Relaxed structures from a DFT study of the reaction O-Hf(NEt2)3* + H2S → O-Hf(NEt2)2(SH)* + HNEt2 (co-reactant's ligand exchange; following O-H* + Hf(NEt2)4 → O-Hf(NEt2)3* + HNEt2; the grafted Hf is bonded to one O and one OH of the surface) on α-cristobalite SiO2(101) with 4.9 single silanols per nm²

They can include metastable forms and reference structures, such as a clean host or a free molecule. Learned potentials proposed many of the starting structures, and made any amorphous part.

A slab (C12H47HfN3O64SSi32), relaxed in r2SCAN+rVV10 with the first 40 atoms held:
160
Lattice="12.8567 0 0 -2.0524 12.6918 0 0 0 30" pbc="T T F"
H 7.08 2.814 6
H 3.353 5.987 6
H -0.375 9.16 6
H 8.755 12.333 6
H 1.73 0.184 6.474
H 10.859 3.357 6.474
H 7.132 6.53 6.474
H 3.405 9.703 6.474
O 5.86 1.102 7.332
O 2.133 4.275 7.332
O 11.262 7.448 7.332
O 7.535 10.621 7.332
Si 6.589 2.542 7.355
Si 2.862 5.715 7.355
Si -0.866 8.888 7.355
Si 8.264 12.061 7.355
Si 2.254 0.294 7.843
O 9.266 0.518 7.774
Si 11.383 3.467 7.843
O 5.539 3.691 7.774
Si 7.656 6.64 7.843
O 1.812 6.864 7.774
Si 3.929 9.813 7.843
O 10.942 10.037 7.774
O 0 2.816 7.898
O 9.129 5.989 7.898
O 5.402 9.162 7.898
O 1.675 12.335 7.898
Si 5.232 0.017 8.345
O 2.383 1.84 8.29
Si 1.505 3.19 8.345
O 11.512 5.013 8.29
Si 10.634 6.363 8.345
O 7.785 8.186 8.29
Si 6.907 9.536 8.345
O 4.058 11.358 8.29
O 7.806 2.577 8.414
O 4.078 5.75 8.414
O 0.351 8.923 8.414
O 9.48 12.096 8.414
Si 9.1 1.719 8.847
Si 5.381 4.894 8.848
Si 1.652 8.065 8.849
O 10.409 2.668 8.867
O 6.681 5.851 8.863
O 2.953 9.02 8.863
Si 10.781 11.239 8.859
O -0.776 12.197 8.863
O 5.223 0.69 9.81
O 1.54 3.787 9.846
O 10.661 6.984 9.834
O 6.928 10.176 9.826
O 8.848 1.148 10.336
O 5.209 4.323 10.347
O 1.475 7.462 10.338
O 10.604 10.679 10.364
O 9.263 5.257 11.241
O 5.504 8.468 11.221
O 1.749 11.689 11.2
Si 4.572 0.417 11.258
O 0.093 2.148 11.321
Si 0.903 3.551 11.308
Si 10.013 6.694 11.279
Si 6.281 9.886 11.268
O -0.108 4.774 11.623
O 8.972 7.874 11.639
O 5.232 11.054 11.646
O 3.579 1.611 11.686
Si 9.397 1.286 11.849
Si 5.708 4.524 11.873
Si 1.964 7.699 11.862
Si 11.091 10.847 11.905
O 10.862 0.637 11.952
O 7.17 3.882 12.109
O 3.428 7.063 12.132
O -0.286 10.25 12.122
O 2.087 9.263 12.204
O 5.79 0.435 12.327
O 9.536 2.835 12.301
O 5.835 6.085 12.269
Si 12.361 1.073 12.388
O 2.051 3.567 12.448
Si 8.719 4.228 12.375
O 11.166 6.701 12.414
Si 4.977 7.447 12.369
O 7.448 9.901 12.385
Si 1.267 10.655 12.369
O -1.694 12.398 12.355
Si 5.015 12.236 12.719
O 8.375 0.485 12.821
Si 3.4 2.748 12.834
O 4.656 3.773 12.827
Si -0.331 5.899 12.769
O 0.92 6.924 12.832
Si 8.764 9.033 12.755
O 10.048 10.006 12.819
O 8.917 4.91 13.845
O 5.162 8.146 13.832
O 1.6 11.319 13.775
O 12.422 1.671 13.893
H 12.3 2.615 14.028
H 6.222 1.778 14.225
H 9.803 4.857 14.223
O -0.591 5.178 14.203
H 6.06 8.144 14.191
O 8.402 8.354 14.192
O 4.609 11.606 14.181
O 3.204 2.165 14.318
H 8.787 7.491 14.379
H 4.841 10.69 14.389
H 2.628 5.693 14.572
H 0.184 5.121 14.803
H 2.182 8.598 14.809
H 3.936 1.788 14.902
H 1.837 0.115 14.989
H -1.158 10.484 15.126
H 10.449 11.734 15.205
C 6.254 1.902 15.31
H 8.374 2.287 15.264
H 2.54 3.878 15.291
H 6.011 2.962 15.48
Hf 2.445 11.808 15.511
H 7.97 0.607 15.63
S 2.232 5.123 15.724
C -1.552 11.305 15.73
C 7.675 1.642 15.803
C 1.84 8.645 15.846
N 5.211 1.057 15.908
H 1.028 9.375 15.909
H 6.239 10.332 15.96
C -0.485 12.37 15.954
H 1.421 7.674 16.111
H 1.138 0.51 16.531
N 3.459 10.366 16.539
H 3.798 8.282 16.623
N 0.732 11.871 16.596
H 10.94 10.886 16.671
C 2.988 9.008 16.772
H 7.787 1.859 16.866
H 4.298 3.421 17.031
H 5.832 8.954 16.993
C 5.92 10.04 16.964
H 3.01 2.212 17.168
C 4.997 1.393 17.331
H 4.759 11.81 17.303
C 4.611 10.725 17.358
C 3.989 2.51 17.547
H 6.721 10.326 17.65
H 5.955 1.663 17.79
H 2.667 8.905 17.822
H 4.658 0.503 17.874
H -0.06 10.392 17.886
C 0.536 11.318 17.929
H 1.516 11.022 18.314
H 4.396 10.498 18.415
H 3.889 2.748 18.609
H -1.149 12.506 18.642
C -0.121 12.271 18.924
H 2.483 0.519 18.991
H -0.147 11.816 19.916

A slab (C12H47HfN3O64SSi32), relaxed in r2SCAN+rVV10 with the first 40 atoms held:
160
Lattice="12.8567 0 0 -2.0524 12.6918 0 0 0 30" pbc="T T F"
H 7.08 2.814 6
H 3.353 5.987 6
H -0.375 9.16 6
H 8.755 12.333 6
H 1.73 0.184 6.474
H 10.859 3.357 6.474
H 7.132 6.53 6.474
H 3.405 9.703 6.474
O 5.86 1.102 7.332
O 2.133 4.275 7.332
O 11.262 7.448 7.332
O 7.535 10.621 7.332
Si 6.589 2.542 7.355
Si 2.862 5.715 7.355
Si -0.866 8.888 7.355
Si 8.264 12.061 7.355
Si 2.254 0.294 7.843
O 9.266 0.518 7.774
Si 11.383 3.467 7.843
O 5.539 3.691 7.774
Si 7.656 6.64 7.843
O 1.812 6.864 7.774
Si 3.929 9.813 7.843
O 10.942 10.037 7.774
O 0 2.816 7.898
O 9.129 5.989 7.898
O 5.402 9.162 7.898
O 1.675 12.335 7.898
Si 5.232 0.017 8.345
O 2.383 1.84 8.29
Si 1.505 3.19 8.345
O 11.512 5.013 8.29
Si 10.634 6.363 8.345
O 7.785 8.186 8.29
Si 6.907 9.536 8.345
O 4.058 11.358 8.29
O 7.806 2.577 8.414
O 4.078 5.75 8.414
O 0.351 8.923 8.414
O 9.48 12.096 8.414
Si 5.377 4.893 8.847
Si 1.647 8.064 8.847
Si 9.106 1.719 8.855
O 10.407 2.675 8.865
O 6.68 5.848 8.865
O 2.954 9.015 8.866
Si 10.784 11.24 8.853
O -0.775 12.198 8.862
O 5.235 0.687 9.81
O 1.544 3.83 9.823
O 10.644 6.986 9.835
O 6.921 10.162 9.836
O 5.176 4.313 10.339
O 1.421 7.466 10.329
O 8.933 1.14 10.357
O 10.619 10.67 10.354
O 0.108 2.141 11.224
O 1.822 11.642 11.21
Si 4.592 0.396 11.257
Si 0.889 3.559 11.265
O 9.253 5.324 11.315
Si 10.028 6.747 11.306
O 5.544 8.473 11.298
Si 6.32 9.891 11.307
O -0.14 4.754 11.611
O 3.56 1.567 11.662
O 9.014 7.947 11.674
O 5.275 11.065 11.696
Si 1.963 7.651 11.84
Si 9.437 1.335 11.887
Si 5.687 4.488 11.861
Si -1.708 10.865 11.875
O 3.432 6.992 11.987
O 10.909 0.722 12.121
O 7.155 3.853 12.056
O -0.24 10.241 12.091
O 2.113 9.205 12.23
O 5.81 0.445 12.324
O 9.538 2.893 12.289
O 5.803 6.039 12.296
O -1.601 12.43 12.269
Si 12.457 1.104 12.368
O 2.043 3.572 12.396
Si 8.679 4.258 12.395
O 11.219 6.761 12.401
Si 4.948 7.409 12.359
O 7.497 9.928 12.409
Si 1.314 10.611 12.37
Si 5.046 12.269 12.739
O 8.395 0.532 12.84
Si 3.358 2.712 12.799
O 4.649 3.701 12.819
Si -0.332 5.879 12.761
O 0.959 6.858 12.838
Si 8.837 9.102 12.804
O 10.105 10.094 12.833
O -0.195 1.805 13.829
O 5.092 8.112 13.824
O 1.626 11.272 13.786
O 8.74 4.875 13.895
H 6.202 1.627 14.236
H 0.699 1.76 14.199
H 9.603 5.129 14.242
O -0.609 5.168 14.197
O 4.633 11.675 14.223
O 3.064 2.118 14.259
H -0.402 4.229 14.268
O 8.704 8.489 14.296
H 4.736 7.562 14.545
H 7.927 7.95 14.471
H 4.923 10.782 14.461
H 2.667 5.738 14.605
H 3.801 1.705 14.845
H 4.299 4.714 14.815
H 2.293 8.553 14.855
H -0.138 12.683 15.011
H -1.134 10.39 15.145
H 10.5 11.662 15.195
C 6.093 1.901 15.285
H 5.801 2.963 15.267
H 8.185 2.378 15.413
S 3.651 5.66 15.52
Hf 2.462 11.769 15.524
C -1.52 11.221 15.739
N 4.982 1.126 15.862
C 1.951 8.573 15.893
H 6.293 10.275 15.942
H 7.796 0.76 16.003
C 7.449 1.794 15.972
H 1.097 9.253 15.953
C -0.435 12.264 15.978
H 1.588 7.577 16.153
H 1.203 0.414 16.553
N 3.522 10.361 16.558
N 0.769 11.742 16.629
H 3.905 8.296 16.72
H 10.946 10.816 16.674
C 3.072 9.003 16.824
H 7.422 2.187 16.989
C 5.991 10.04 16.966
H 3.396 1.617 17.146
C 4.482 1.739 17.113
H 4.676 2.819 17.074
H 5.912 8.955 17.051
H 4.835 11.822 17.262
C 4.687 10.74 17.351
H 6.801 10.363 17.623
H -0.049 10.214 17.838
H 2.738 8.918 17.871
C 0.535 11.142 17.935
H 1.506 10.846 18.342
C 5.068 1.164 18.398
H 6.151 1.274 18.441
H 4.484 10.552 18.418
H 4.835 0.1 18.488
H -1.193 12.277 18.629
C -0.169 12.055 18.935
H 2.415 0.309 19.046
H 4.643 1.67 19.269
H -0.216 11.571 19.912

A slab (C12H47HfN3O64SSi32), relaxed in r2SCAN+rVV10 with the first 40 atoms held:
160
Lattice="12.8567 0 0 -2.0524 12.6918 0 0 0 30" pbc="T T F"
H 7.08 2.814 6
H 3.353 5.987 6
H -0.375 9.16 6
H 8.755 12.333 6
H 1.73 0.184 6.474
H 10.859 3.357 6.474
H 7.132 6.53 6.474
H 3.405 9.703 6.474
O 5.86 1.102 7.332
O 2.133 4.275 7.332
O 11.262 7.448 7.332
O 7.535 10.621 7.332
Si 6.589 2.542 7.355
Si 2.862 5.715 7.355
Si -0.866 8.888 7.355
Si 8.264 12.061 7.355
Si 2.254 0.294 7.843
O 9.266 0.518 7.774
Si 11.383 3.467 7.843
O 5.539 3.691 7.774
Si 7.656 6.64 7.843
O 1.812 6.864 7.774
Si 3.929 9.813 7.843
O 10.942 10.037 7.774
O 0 2.816 7.898
O 9.129 5.989 7.898
O 5.402 9.162 7.898
O 1.675 12.335 7.898
Si 5.232 0.017 8.345
O 2.383 1.84 8.29
Si 1.505 3.19 8.345
O 11.512 5.013 8.29
Si 10.634 6.363 8.345
O 7.785 8.186 8.29
Si 6.907 9.536 8.345
O 4.058 11.358 8.29
O 7.806 2.577 8.414
O 4.078 5.75 8.414
O 0.351 8.923 8.414
O 9.48 12.096 8.414
Si 9.1 1.72 8.842
O 10.408 2.669 8.869
Si 5.38 4.892 8.853
O 6.68 5.851 8.862
Si 1.65 8.062 8.851
O 2.952 9.02 8.863
Si 10.783 11.24 8.859
O -0.775 12.197 8.862
O 5.225 0.677 9.816
O 1.542 3.81 9.833
O 10.661 6.995 9.829
O 6.922 10.183 9.827
O 8.849 1.133 10.325
O 1.464 7.449 10.333
O 5.22 4.316 10.351
O 10.614 10.69 10.371
O 5.493 8.489 11.223
O 1.733 11.715 11.244
Si 4.562 0.441 11.267
O 0.112 2.156 11.283
Si 0.901 3.572 11.291
O 9.244 5.304 11.252
Si 10.012 6.73 11.277
Si 6.27 9.903 11.271
O -0.129 4.782 11.599
O 8.981 7.925 11.623
O 3.581 1.653 11.658
O 5.234 11.082 11.661
Si 9.398 1.316 11.83
Si 5.698 4.527 11.885
Si 1.947 7.687 11.861
Si 11.092 10.88 11.912
O 10.859 0.657 11.966
O 7.168 3.906 12.145
O 3.421 7.074 12.116
O 9.536 2.866 12.247
O 2.064 9.258 12.176
O -0.295 10.278 12.167
O 5.781 0.452 12.341
O 5.825 6.095 12.255
Si 12.364 1.117 12.364
O 2.042 3.607 12.429
Si 8.72 4.256 12.38
O 11.169 6.755 12.406
Si 4.964 7.454 12.363
O 7.437 9.928 12.393
Si 1.27 10.654 12.395
O -1.699 12.433 12.355
Si -0.354 5.899 12.749
Si 8.761 9.066 12.748
Si 5.017 12.27 12.725
O 8.374 0.532 12.823
Si 3.373 2.767 12.834
O 4.646 3.777 12.839
O 0.902 6.914 12.829
O 10.024 10.068 12.831
O 12.417 1.885 13.794
O 5.167 8.15 13.825
O 1.643 11.259 13.82
O 8.969 4.9 13.857
H 9.891 4.901 14.154
O -0.684 5.167 14.168
H 6.066 8.132 14.18
O 8.412 8.391 14.19
O 4.673 11.673 14.22
O 3.123 2.133 14.278
H -0.29 4.296 14.304
H 6.336 1.491 14.407
H 8.84 7.558 14.411
H 11.967 1.422 14.522
H 4.924 10.768 14.463
H 2.534 8.572 14.633
H 8.598 11.719 14.647
H 3.825 1.674 14.827
H 9.383 0.456 14.927
H -0.752 10.186 15.054
H 10.764 11.322 15.094
H 5.663 2.87 15.219
H -0.058 12.622 15.244
C 6.068 1.862 15.396
Hf 2.539 11.666 15.555
S 8.391 12.655 15.59
H 8.085 2.564 15.679
C 2.219 8.412 15.666
C -1.274 10.91 15.683
H 1.984 7.353 15.78
H 1.301 8.98 15.839
H 6.418 10.083 15.893
N 5.006 1.011 15.951
C -0.322 12.017 16.119
C 7.331 2 16.238
H 4.199 8.187 16.406
H 7.742 1.022 16.497
N 3.689 10.23 16.464
H 11.151 10.378 16.534
C 3.331 8.825 16.611
N 0.907 11.51 16.729
H 1.214 0.018 16.8
C 6.144 9.921 16.94
H 4.582 2.696 17.141
H 6.094 8.846 17.113
H 3.351 1.444 17.176
C 4.432 1.608 17.177
H 7.142 2.544 17.164
H 4.972 11.7 17.2
C 4.828 10.616 17.29
H 6.957 10.321 17.548
H 3.035 8.624 17.655
H 0.187 9.823 17.784
C 0.713 10.773 17.969
H 1.703 10.501 18.345
H 4.603 10.428 18.353
C 5.005 1.053 18.477
H 6.081 1.207 18.548
H 2.761 12.672 18.549
H -1.087 11.703 18.778
C -0.042 11.542 19.049
H 0.415 12.517 19.227
H 4.534 1.533 19.34
H -0.029 10.981 19.985

A slab (C12H47HfN3O64SSi32), relaxed in r2SCAN+rVV10 with the first 40 atoms held:
160
Lattice="12.8567 0 0 -2.0524 12.6918 0 0 0 30" pbc="T T F"
H 7.08 2.814 6
H 3.353 5.987 6
H -0.375 9.16 6
H 8.755 12.333 6
H 1.73 0.184 6.474
H 10.859 3.357 6.474
H 7.132 6.53 6.474
H 3.405 9.703 6.474
O 5.86 1.102 7.332
O 2.133 4.275 7.332
O 11.262 7.448 7.332
O 7.535 10.621 7.332
Si 6.589 2.542 7.355
Si 2.862 5.715 7.355
Si -0.866 8.888 7.355
Si 8.264 12.061 7.355
Si 2.254 0.294 7.843
O 9.266 0.518 7.774
Si 11.383 3.467 7.843
O 5.539 3.691 7.774
Si 7.656 6.64 7.843
O 1.812 6.864 7.774
Si 3.929 9.813 7.843
O 10.942 10.037 7.774
O 0 2.816 7.898
O 9.129 5.989 7.898
O 5.402 9.162 7.898
O 1.675 12.335 7.898
Si 5.232 0.017 8.345
O 2.383 1.84 8.29
Si 1.505 3.19 8.345
O 11.512 5.013 8.29
Si 10.634 6.363 8.345
O 7.785 8.186 8.29
Si 6.907 9.536 8.345
O 4.058 11.358 8.29
O 7.806 2.577 8.414
O 4.078 5.75 8.414
O 0.351 8.923 8.414
O 9.48 12.096 8.414
Si 1.647 8.063 8.847
Si 10.784 11.24 8.847
Si 9.107 1.717 8.853
O 10.406 2.676 8.865
Si 5.378 4.893 8.852
O 6.681 5.847 8.865
O 2.953 9.016 8.864
O -0.776 12.2 8.862
O 5.228 0.687 9.81
O 1.537 3.829 9.825
O 10.634 6.988 9.835
O 6.936 10.167 9.834
O 8.937 1.123 10.349
O 1.418 7.457 10.323
O 10.622 10.657 10.341
O 5.193 4.326 10.355
O 0.077 2.173 11.239
O 5.487 8.49 11.226
O 1.773 11.689 11.227
Si 4.581 0.424 11.263
Si 0.875 3.582 11.27
O 9.223 5.342 11.317
Si 10.002 6.763 11.301
Si 6.292 9.89 11.285
O -0.141 4.791 11.608
O 3.583 1.623 11.667
O 8.994 7.968 11.664
O 5.263 11.083 11.655
Si 1.953 7.667 11.835
Si 9.431 1.327 11.879
Si 5.672 4.527 11.887
Si -1.715 10.876 11.86
O 3.418 7.011 11.999
O 10.904 0.723 12.138
O 7.137 3.891 12.128
O -0.258 10.241 12.11
O 9.524 2.893 12.249
O 2.11 9.232 12.179
O -1.598 12.445 12.226
O 5.802 0.447 12.327
O 5.801 6.085 12.296
Si 4.935 7.45 12.343
Si 12.453 1.111 12.369
O 2.02 3.586 12.409
Si 8.681 4.26 12.396
O 11.187 6.788 12.403
O 7.445 9.907 12.417
Si 1.3 10.623 12.369
Si 5.039 12.266 12.722
O 8.386 0.532 12.833
Si 3.352 2.754 12.815
Si -0.353 5.918 12.752
O 0.924 6.908 12.831
Si 8.808 9.124 12.79
O 10.071 10.13 12.81
O 4.622 3.767 12.85
O -0.177 1.766 13.847
O 5.079 8.2 13.775
O 1.626 11.245 13.799
O 8.84 4.848 13.908
H 0.732 1.748 14.178
H 9.742 5.004 14.217
O -0.69 5.213 14.183
O 4.641 11.637 14.195
H 6.175 1.538 14.275
O 3.04 2.126 14.262
H -0.314 4.341 14.343
O 8.618 8.504 14.278
H 4.955 10.747 14.418
H 5.436 7.664 14.509
H 2.567 8.571 14.674
H 3.747 1.659 14.82
H 9.404 8.47 14.828
H 7.206 5.672 15.057
H -1.005 10.295 15.059
H 10.581 11.519 15.222
H -0.091 12.622 15.16
C 6.041 1.823 15.318
H 5.713 2.871 15.281
H 5.35 5.125 15.26
H 8.117 2.364 15.465
Hf 2.513 11.655 15.535
C 2.241 8.409 15.703
C -1.429 11.05 15.727
H 2.026 7.345 15.818
N 4.947 1.019 15.888
S 6.181 5.979 15.882
H 1.308 8.957 15.862
C 7.39 1.77 16.025
H 6.412 10.537 15.956
H 7.766 0.746 16.082
C -0.373 12.093 16.078
H 4.219 8.239 16.495
N 3.64 10.265 16.526
H 11.048 10.547 16.62
H 1.238 0.164 16.736
C 3.325 8.853 16.669
N 0.842 11.536 16.672
H 6.152 9.075 16.91
C 6.124 10.165 16.943
H 7.337 2.182 17.033
H 3.33 1.469 17.15
C 4.412 1.627 17.125
H 4.57 2.713 17.075
C 4.753 10.691 17.368
H 4.789 11.786 17.378
H 6.89 10.494 17.65
H 3.012 8.645 17.707
H 0.065 9.903 17.768
C 0.633 10.833 17.929
H 1.614 10.526 18.299
C 5.001 1.091 18.425
H 4.562 10.388 18.411
H 4.811 0.018 18.519
H 6.078 1.249 18.483
H -1.114 11.864 18.735
C -0.078 11.652 19.004
H 0.43 12.604 19.171
H 4.54 1.585 19.284
H -0.09 11.1 19.946

A slab (C12H45HfN3O64Si32), relaxed in r2SCAN+rVV10 with the first 40 atoms held:
157
Lattice="12.8567 0 0 -2.0524 12.6918 0 0 0 30" pbc="T T F"
H 7.08 2.814 6
H 3.353 5.987 6
H -0.375 9.16 6
H 8.755 12.333 6
H 1.73 0.184 6.474
H 10.859 3.357 6.474
H 7.132 6.53 6.474
H 3.405 9.703 6.474
O 5.86 1.102 7.332
O 2.133 4.275 7.332
O 11.262 7.448 7.332
O 7.535 10.621 7.332
Si 6.589 2.542 7.355
Si 2.862 5.715 7.355
Si -0.866 8.888 7.355
Si 8.264 12.061 7.355
Si 2.254 0.294 7.843
O 9.266 0.518 7.774
Si 11.383 3.467 7.843
O 5.539 3.691 7.774
Si 7.656 6.64 7.843
O 1.812 6.864 7.774
Si 3.929 9.813 7.843
O 10.942 10.037 7.774
O 0 2.816 7.898
O 9.129 5.989 7.898
O 5.402 9.162 7.898
O 1.675 12.335 7.898
Si 5.232 0.017 8.345
O 2.383 1.84 8.29
Si 1.505 3.19 8.345
O 11.512 5.013 8.29
Si 10.634 6.363 8.345
O 7.785 8.186 8.29
Si 6.907 9.536 8.345
O 4.058 11.358 8.29
O 7.806 2.577 8.414
O 4.078 5.75 8.414
O 0.351 8.923 8.414
O 9.48 12.096 8.414
Si 9.105 1.72 8.85
O 10.407 2.675 8.865
Si 5.378 4.891 8.852
O 6.679 5.85 8.863
Si 1.651 8.062 8.852
O 2.951 9.021 8.863
Si 10.782 11.239 8.857
O -0.775 12.196 8.863
O 5.218 0.679 9.813
O 1.536 3.839 9.82
O 10.652 7.001 9.827
O 6.913 10.19 9.824
O 5.203 4.304 10.347
O 1.474 7.452 10.337
O 8.909 1.146 10.35
O 10.602 10.679 10.364
O 0.06 2.186 11.214
O 5.465 8.534 11.241
Si 4.543 0.461 11.259
Si 0.854 3.6 11.256
O 9.176 5.369 11.263
Si 9.983 6.775 11.271
Si 6.253 9.945 11.271
O 1.719 11.734 11.267
O 3.55 1.677 11.618
O -0.168 4.813 11.573
O 8.983 7.999 11.602
O 5.232 11.144 11.641
Si 9.399 1.37 11.877
Si 5.663 4.535 11.882
Si 1.937 7.699 11.871
Si 11.083 10.897 11.9
O 10.865 0.756 12.122
O 9.513 2.936 12.248
O 7.129 3.918 12.165
O 5.799 6.108 12.217
O 3.41 7.099 12.158
O 2.05 9.272 12.178
O -0.312 10.281 12.164
O 5.757 0.507 12.333
O -1.668 12.467 12.271
Si 12.409 1.154 12.362
O 1.989 3.622 12.404
Si 8.675 4.309 12.389
O 11.141 6.785 12.401
Si 4.961 7.477 12.372
O 7.42 9.974 12.392
Si 1.248 10.66 12.401
Si -0.386 5.922 12.735
Si 8.75 9.122 12.747
Si 4.998 12.327 12.713
O 8.348 0.587 12.836
Si 3.324 2.784 12.791
O 4.597 3.79 12.838
O 0.879 6.926 12.826
O 10.014 10.123 12.846
O -0.248 1.88 13.809
O 5.217 8.133 13.839
O 1.595 11.25 13.842
O 8.914 4.963 13.864
O -0.719 5.177 14.147
H 6.139 8.167 14.132
H 0.626 1.78 14.211
O 3.001 2.114 14.216
H 9.83 4.943 14.176
O 8.394 8.404 14.168
O 4.581 11.707 14.179
H -0.369 4.286 14.261
H 8.794 7.545 14.344
H 6.027 1.699 14.382
H 4.968 10.89 14.53
H 2.791 8.601 14.638
H 3.676 1.611 14.762
H 1.459 0.004 14.98
H -0.366 10.249 15.236
H 10.697 11.937 15.306
C 5.937 1.822 15.465
H 8.015 2.345 15.643
H 5.634 2.869 15.606
Hf 2.531 11.597 15.558
H 2.452 7.261 15.723
C 2.534 8.347 15.669
C -1.179 12.162 15.733
H 7.708 0.626 15.867
H 1.554 8.771 15.901
H 6.568 10.881 15.901
N 4.837 0.962 15.952
C 7.32 1.623 16.08
C -0.444 10.89 16.123
H 4.532 8.298 16.415
N 3.839 10.289 16.473
H 0.739 0.132 16.592
C 3.609 8.857 16.614
H 6.447 9.325 16.731
N 0.892 11.141 16.674
H 3.901 2.632 16.825
H -1.037 10.327 16.853
C 6.327 10.402 16.855
H 3.131 1.085 17.141
C 4.102 1.58 17.071
H 7.32 1.767 17.159
C 4.919 10.768 17.328
H 4.854 11.859 17.411
H 7.074 10.737 17.578
H 3.326 8.629 17.656
C 1.007 10.753 18.076
H 0.728 9.693 18.192
H 4.777 10.379 18.35
C 4.789 1.51 18.431
H 2.059 10.827 18.374
H 5.709 2.093 18.454
H 5.035 0.477 18.691
H -0.904 11.511 18.788
C 0.157 11.587 19.031
H 0.438 12.64 18.989
H 4.129 1.905 19.208
H 0.287 11.239 20.059

A slab (C8H36HfN2O64SSi32), relaxed in r2SCAN+rVV10 with the first 40 atoms held:
144
Lattice="12.8567 0 0 -2.0524 12.6918 0 0 0 30" pbc="T T F"
H 7.08 2.814 6
H 3.353 5.987 6
H -0.375 9.16 6
H 8.755 12.333 6
H 1.73 0.184 6.474
H 10.859 3.357 6.474
H 7.132 6.53 6.474
H 3.405 9.703 6.474
O 5.86 1.102 7.332
O 2.133 4.275 7.332
O 11.262 7.448 7.332
O 7.535 10.621 7.332
Si 6.589 2.542 7.355
Si 2.862 5.715 7.355
Si -0.866 8.888 7.355
Si 8.264 12.061 7.355
Si 2.254 0.294 7.843
O 9.266 0.518 7.774
Si 11.383 3.467 7.843
O 5.539 3.691 7.774
Si 7.656 6.64 7.843
O 1.812 6.864 7.774
Si 3.929 9.813 7.843
O 10.942 10.037 7.774
O 0 2.816 7.898
O 9.129 5.989 7.898
O 5.402 9.162 7.898
O 1.675 12.335 7.898
Si 5.232 0.017 8.345
O 2.383 1.84 8.29
Si 1.505 3.19 8.345
O 11.512 5.013 8.29
Si 10.634 6.363 8.345
O 7.785 8.186 8.29
Si 6.907 9.536 8.345
O 4.058 11.358 8.29
O 7.806 2.577 8.414
O 4.078 5.75 8.414
O 0.351 8.923 8.414
O 9.48 12.096 8.414
Si 1.65 8.062 8.847
Si 9.107 1.719 8.855
O 10.407 2.676 8.865
Si 5.378 4.893 8.853
O 6.68 5.849 8.863
O 2.951 9.021 8.863
Si 10.781 11.237 8.856
O -0.776 12.196 8.863
O 5.213 0.66 9.828
O 1.512 3.842 9.816
O 10.654 7.009 9.822
O 6.932 10.188 9.821
O 1.461 7.439 10.323
O 8.932 1.152 10.362
O 5.199 4.329 10.356
O 10.6 10.663 10.355
O 9.192 5.356 11.239
O 5.444 8.543 11.217
Si 4.546 0.463 11.286
O 0.071 2.182 11.256
Si 0.838 3.61 11.257
Si 9.977 6.774 11.261
Si 6.252 9.945 11.256
O 1.691 11.753 11.301
O 3.573 1.699 11.644
O -0.196 4.811 11.579
O 8.956 7.983 11.586
O 5.239 11.16 11.593
Si 9.404 1.374 11.898
Si 5.669 4.567 11.889
Si 1.929 7.693 11.851
Si 11.074 10.87 11.894
O 3.401 7.089 12.13
O 2.052 9.268 12.146
O 10.871 0.771 12.175
O 7.132 3.945 12.157
O 5.804 6.139 12.238
O -0.322 10.251 12.161
O 9.503 2.939 12.273
O -1.671 12.439 12.261
O 5.751 0.479 12.376
Si 12.428 1.134 12.396
O 1.998 3.67 12.374
Si 8.68 4.323 12.385
O 11.129 6.798 12.396
Si 4.941 7.497 12.356
O 7.4 9.957 12.395
Si 1.234 10.641 12.404
Si -0.401 5.933 12.733
Si 8.731 9.098 12.742
Si 5.008 12.302 12.708
O 8.341 0.583 12.841
Si 3.325 2.837 12.783
O 0.872 6.927 12.81
O 9.996 10.099 12.829
O 4.606 3.825 12.85
O 8.916 5.014 13.843
O 5.157 8.2 13.814
O -0.179 1.804 13.861
O 1.582 11.184 13.863
O 4.659 11.566 14.147
H 0.735 1.792 14.183
O 2.949 2.206 14.219
H 9.821 4.968 14.182
O -0.735 5.215 14.156
H 6.057 8.17 14.168
O 8.387 8.369 14.157
H -0.322 4.363 14.334
H 8.744 7.485 14.301
H 4.98 10.661 14.282
H 2.356 8.435 14.668
H 3.673 1.91 14.824
H -0.893 10.541 15.071
H 6.258 1.401 15.189
H 2.099 0.124 15.417
Hf 2.604 11.495 15.53
H 10.698 11.706 15.488
C 2.132 8.25 15.721
H 1.885 7.193 15.823
H 6.43 10.188 15.777
C -1.273 11.188 15.864
H 1.247 8.833 15.992
S 5.263 1.181 16.069
H 4.172 7.982 16.292
C -0.202 12.191 16.282
N 3.671 10.025 16.428
C 3.328 8.62 16.577
H -1.584 10.557 16.698
H 6.152 8.77 16.797
C 6.161 9.861 16.784
N 1.025 11.555 16.77
H 1.453 0.186 17.041
C 4.819 10.442 17.229
H 4.887 11.538 17.204
H 6.958 10.192 17.453
H 3.116 8.405 17.637
C 0.936 11.072 18.142
H 4.645 10.174 18.283
H 1.699 10.302 18.284
H -0.035 10.587 18.308
H 2.449 0.273 19.074
H 2.128 12.627 19.057
C 1.141 12.175 19.177
H 1.064 11.773 20.19
